Relaxed surfaces of La2Lu5Pd4 (I4/mmm)

Miller indices refer to the conventional cell with roughly a = 3.5 Å, c = 44.2 Å. A slab's termination, or an adsorbate's site, needn't be the most stable one. Unless it was free, the lattice is the bulk crystal's, which may come from another functional.

A (001) slab (La2Lu5Pd4), relaxed in r2SCAN with the first 6 atoms held:
11
Lattice="3.4561 0 0 0 3.4561 0 0 0 34.8333" pbc="T T F"
Pd 1.728 1.728 12.829
Lu 0 0 14.532
Pd 1.728 1.728 16.235
Lu 0 0 17.912
Pd 1.728 1.728 19.625
Lu 0 0 21.244
Lu 0 0 7.839
Pd 1.728 1.728 9.313
Lu 0 0 11.155
La 1.728 1.728 23.962
La 0 0 26.688

A (001) slab (La2Lu5Pd4, net moment 0.8 μB), relaxed in r2SCAN:
11
Lattice="3.4561 0 0 0 3.4561 0 0 0 34.6209" pbc="T T F"
La 0 0 7.916
Lu 1.728 1.728 10.57
Pd 0 0 12.223
Lu 1.728 1.728 13.916
Pd 0 0 15.602
Lu 1.728 1.728 17.31
Pd 0 0 19.019
Lu 1.728 1.728 20.705
Pd 0 0 22.397
Lu 1.728 1.728 24.051
La 0 0 26.705
